Relaxed surfaces of K2GeTe4 (Pnma)

Miller indices refer to the conventional cell with roughly a = 12.2 Å, b = 11.4 Å, c = 7.4 Å. A slab's termination, or an adsorbate's site, needn't be the most stable one. Unless it was free, the lattice is the bulk crystal's, which may come from another functional.

A (100) slab (4 Ge, 8 K and 16 Te atoms), relaxed in r2SCAN:
28
Lattice="7.3091 0 0 0 11.4224 0 0 0 27.0691" pbc="T T F"
Te 4.475 2.856 7.435
K 6.566 0.167 8.518
K 6.566 5.544 8.518
Te 3.174 6.626 9.448
Te 3.174 10.508 9.448
Ge 3.426 2.856 9.714
Te 0.898 2.856 9.883
Ge 3.807 8.567 11.132
Te 4.393 0.865 11.218
Te 4.393 4.846 11.218
Te 6.286 8.567 11.828
K 0.921 0.501 12.456
K 0.921 5.21 12.456
Te 2.15 8.567 13.147
Te 5.804 2.856 13.922
K 4.576 6.212 14.613
K 4.576 10.921 14.613
Te 2.632 2.856 15.241
Ge 0.152 2.856 15.937
Te 0.739 6.576 15.851
Te 0.739 10.557 15.851
Te 4.553 8.567 17.186
Ge 7.081 8.567 17.355
Te 6.828 0.914 17.621
Te 6.828 4.797 17.621
K 2.911 5.878 18.551
K 2.911 11.255 18.551
Te 0.821 8.567 19.634

A (001) slab (8 Ge, 16 K and 32 Te atoms), relaxed in r2SCAN:
56
Lattice="11.4224 0 0 0 12.2866 0 0 0 32.2248" pbc="T T F"
K 0.114 1.32 7.929
K 5.597 1.32 7.929
Te 2.856 11.534 8.033
Te 8.567 2.733 9.03
Te 6.626 11.334 10.244
Te 10.508 11.334 10.244
Ge 2.856 11.743 10.56
Ge 8.567 0.767 10.735
Te 0.817 0.949 11.426
Te 4.895 0.949 11.426
K 6.439 4.329 11.602
K 10.694 4.329 11.602
Te 8.567 7.233 11.779
Te 2.856 9.689 12.11
Te 2.856 3.5 12.554
Te 8.567 1.526 13.191
Te 0.853 7.015 13.571
Te 4.859 7.015 13.571
K 6.163 10.424 13.553
K 10.97 10.424 13.553
Ge 8.567 6.778 14.244
Ge 2.856 5.451 14.335
K 0.612 1.869 15.089
K 5.1 1.869 15.089
Te 6.515 5.303 15.069
Te 10.618 5.303 15.069
Te 2.856 10.942 15.372
Te 8.567 8.893 15.714
Te 8.567 2.75 16.511
Te 2.856 4.799 16.853
K 0.612 8.013 17.136
K 5.1 8.013 17.136
Te 6.515 11.447 17.156
Te 10.618 11.447 17.156
Ge 2.856 11.595 17.89
Ge 8.567 0.634 17.981
Te 0.853 0.871 18.654
Te 4.859 0.871 18.654
K 6.163 4.281 18.672
K 10.97 4.281 18.672
Te 8.567 7.669 19.034
Te 2.856 9.643 19.671
Te 2.856 3.545 20.115
Te 8.567 1.089 20.446
K 6.439 10.473 20.623
K 10.694 10.473 20.623
Te 0.817 7.092 20.799
Te 4.895 7.092 20.799
Ge 8.567 6.91 21.49
Ge 2.856 5.6 21.664
Te 6.626 5.191 21.981
Te 10.508 5.191 21.981
Te 8.567 8.876 23.195
Te 2.856 5.391 24.192
K 0.114 7.463 24.296
K 5.597 7.463 24.296

A (401) slab (16 Ge, 32 K and 64 Te atoms), relaxed in r2SCAN with the first 42 atoms held:
112
Lattice="11.4224 0 0 0 31.7131 0 0 0 28.3459" pbc="T T F"
Ge 8.567 16.199 11.871
Te 0.834 16.838 11.916
Te 4.877 16.838 11.916
Te 8.567 1.445 12.071
Ge 2.856 28.205 12.142
K 6.255 25.017 12.197
K 10.879 25.017 12.197
K 0.544 31.671 13.317
K 5.168 31.671 13.317
Te 2.856 23.53 13.444
Ge 8.567 28.483 13.372
Te 6.545 8.137 13.599
Te 10.589 8.137 13.599
Ge 2.856 8.776 13.643
Te 2.856 19.22 13.681
Te 0.834 28.068 13.86
Te 4.877 28.068 13.86
Te 2.856 2.687 13.965
Te 2.856 6.239 14.046
K 0.544 13.928 14.11
K 5.168 13.928 14.11
K 6.255 4.309 14.236
K 10.879 4.309 14.236
Te 8.567 11.998 14.299
Te 8.567 15.549 14.38
Te 6.545 21.882 14.486
Te 10.589 21.882 14.486
Ge 8.567 9.461 14.703
Te 0.834 10.099 14.747
Te 4.877 10.099 14.747
Te 8.567 30.73 14.665
Te 8.567 26.419 14.902
K 6.255 18.278 15.029
K 10.879 18.278 15.029
Ge 2.856 21.467 14.973
K 0.544 24.933 16.149
K 5.168 24.933 16.149
Ge 8.567 21.744 16.204
Te 2.856 16.792 16.275
Te 6.545 1.399 16.43
Te 10.589 1.399 16.43
Ge 2.856 2.038 16.475
Te 2.856 1.138 7.865
Te 2.856 5.505 8.154
Te 6.572 3.477 8.848
Te 10.561 3.477 8.848
Ge 2.856 3.246 9.24
K 5.814 31.694 9.404
K 11.32 31.694 9.404
Ge 8.567 3.499 10.55
K 0.563 6.499 10.55
K 5.149 6.499 10.55
Te 6.591 14.919 10.681
Te 10.543 14.919 10.681
Te 2.856 30.378 10.787
Te 2.856 25.972 10.929
Te 0.832 3.012 11.016
Te 4.879 3.012 11.016
Te 2.856 9.429 11.133
Te 2.856 12.772 11.298
Ge 2.856 15.334 11.408
K 0.175 20.57 11.435
K 5.536 20.57 11.435
K 6.047 11.197 11.595
K 11.087 11.197 11.595
Te 8.567 18.784 11.708
Te 8.567 22.328 11.675
Te 6.591 28.544 11.65
Te 10.542 28.544 11.65
Te 8.567 5.814 11.765
Te 2.856 12.41 16.541
Te 2.856 27.822 16.524
Te 0.898 21.256 16.749
Te 4.813 21.256 16.749
K 0.153 7.042 16.813
K 5.559 7.042 16.813
Te 2.856 31.185 16.831
K 6.211 29.244 16.92
K 10.922 29.244 16.92
Te 8.567 5.172 17.111
Te 8.567 8.909 17.225
Te 6.511 15.283 17.243
Te 10.623 15.283 17.243
Ge 8.567 2.662 17.578
Te 0.862 3.287 17.689
Te 4.849 3.287 17.689
K 6.366 11.785 17.8
K 10.767 11.785 17.8
Ge 2.856 14.725 17.773
Te 8.567 23.974 17.934
Te 8.567 19.665 18.023
Ge 8.567 15.181 18.94
K 0.527 18.27 18.905
K 5.184 18.27 18.905
Ge 2.856 27.057 19.076
Te 2.856 24.498 19.183
Te 6.598 26.291 19.162
Te 10.535 26.291 19.162
Te 0.839 14.708 19.453
Te 4.872 14.708 19.453
Te 2.856 20.835 19.507
K 0.372 0.244 19.593
K 5.339 0.244 19.593
Ge 8.567 27.882 19.651
K 5.801 22.644 19.834
K 11.333 22.644 19.834
Te 8.567 30.528 19.858
Te 8.567 1.893 20.04
Te 8.567 17.446 20.162
Te 8.567 13.075 20.284
Te 0.89 28.311 20.265
Te 4.821 28.311 20.265

A (401) slab (16 Ge, 32 K and 64 Te atoms), relaxed in r2SCAN with the first 42 atoms held:
112
Lattice="11.4224 0 0 0 31.7131 0 0 0 28.3459" pbc="T T F"
Ge 8.567 16.199 11.871
Te 0.834 16.838 11.916
Te 4.877 16.838 11.916
Te 8.567 1.445 12.071
Ge 2.856 28.205 12.142
K 6.255 25.017 12.197
K 10.879 25.017 12.197
K 0.544 31.671 13.317
K 5.168 31.671 13.317
Te 2.856 23.53 13.444
Ge 8.567 28.483 13.372
Te 6.545 8.137 13.599
Te 10.589 8.137 13.599
Ge 2.856 8.776 13.643
Te 2.856 19.22 13.681
Te 0.834 28.068 13.86
Te 4.877 28.068 13.86
Te 2.856 2.687 13.965
Te 2.856 6.239 14.046
K 0.544 13.928 14.11
K 5.168 13.928 14.11
K 6.255 4.309 14.236
K 10.879 4.309 14.236
Te 8.567 11.998 14.299
Te 8.567 15.549 14.38
Te 6.545 21.882 14.486
Te 10.589 21.882 14.486
Ge 8.567 9.461 14.703
Te 0.834 10.099 14.747
Te 4.877 10.099 14.747
Te 8.567 30.73 14.665
Te 8.567 26.419 14.902
K 6.255 18.278 15.029
K 10.879 18.278 15.029
Ge 2.856 21.467 14.973
K 0.544 24.933 16.149
K 5.168 24.933 16.149
Ge 8.567 21.744 16.204
Te 2.856 16.792 16.275
Te 6.545 1.399 16.43
Te 10.589 1.399 16.43
Ge 2.856 2.038 16.475
Te 2.856 1.139 7.856
Te 2.856 5.497 8.152
Te 6.572 3.474 8.846
Te 10.562 3.474 8.846
Ge 2.856 3.242 9.242
K 5.808 31.69 9.39
K 11.326 31.69 9.39
Ge 8.567 3.498 10.55
K 0.573 6.496 10.563
K 5.139 6.496 10.563
Te 6.58 14.955 10.68
Te 10.553 14.955 10.68
Te 2.856 30.379 10.79
Te 2.856 25.975 10.925
Te 0.831 3.003 11.013
Te 4.88 3.003 11.013
Te 2.856 9.387 11.138
Ge 2.856 15.405 11.077
Te 2.856 12.823 11.257
K 0.163 20.496 11.437
K 5.549 20.496 11.437
K 5.995 11.213 11.574
K 11.138 11.213 11.574
Te 8.567 18.766 11.734
Te 8.567 22.358 11.734
Te 6.589 28.542 11.651
Te 10.544 28.542 11.651
Te 8.567 5.808 11.77
Te 2.856 12.406 16.549
Te 2.856 27.812 16.526
K 0.161 7.047 16.806
K 5.55 7.047 16.806
Te 0.898 21.263 16.756
Te 4.813 21.263 16.756
Te 2.856 31.187 16.833
K 6.214 29.244 16.92
K 10.919 29.244 16.92
Te 8.567 5.176 17.119
Te 8.567 8.901 17.225
Te 6.505 15.285 17.235
Te 10.629 15.285 17.235
Ge 8.567 2.663 17.577
Te 0.862 3.286 17.689
Te 4.849 3.286 17.689
K 6.368 11.782 17.787
K 10.766 11.782 17.787
Ge 2.856 14.724 17.774
Te 8.567 19.66 18.041
Te 8.567 23.981 17.952
Ge 8.567 15.179 18.923
K 0.522 18.255 18.895
K 5.189 18.255 18.895
Ge 2.856 27.083 19.077
Te 2.856 24.533 19.196
Te 6.6 26.294 19.159
Te 10.534 26.294 19.159
Te 0.833 14.703 19.451
Te 4.878 14.703 19.451
Te 2.856 20.81 19.486
K 0.373 0.248 19.594
K 5.338 0.248 19.594
Ge 8.567 27.881 19.682
K 5.791 22.659 19.834
K 11.343 22.659 19.834
Te 8.567 30.531 19.882
Te 8.567 1.89 20.04
Te 8.567 17.444 20.156
Te 8.567 13.079 20.277
Te 0.885 28.324 20.263
Te 4.826 28.324 20.263
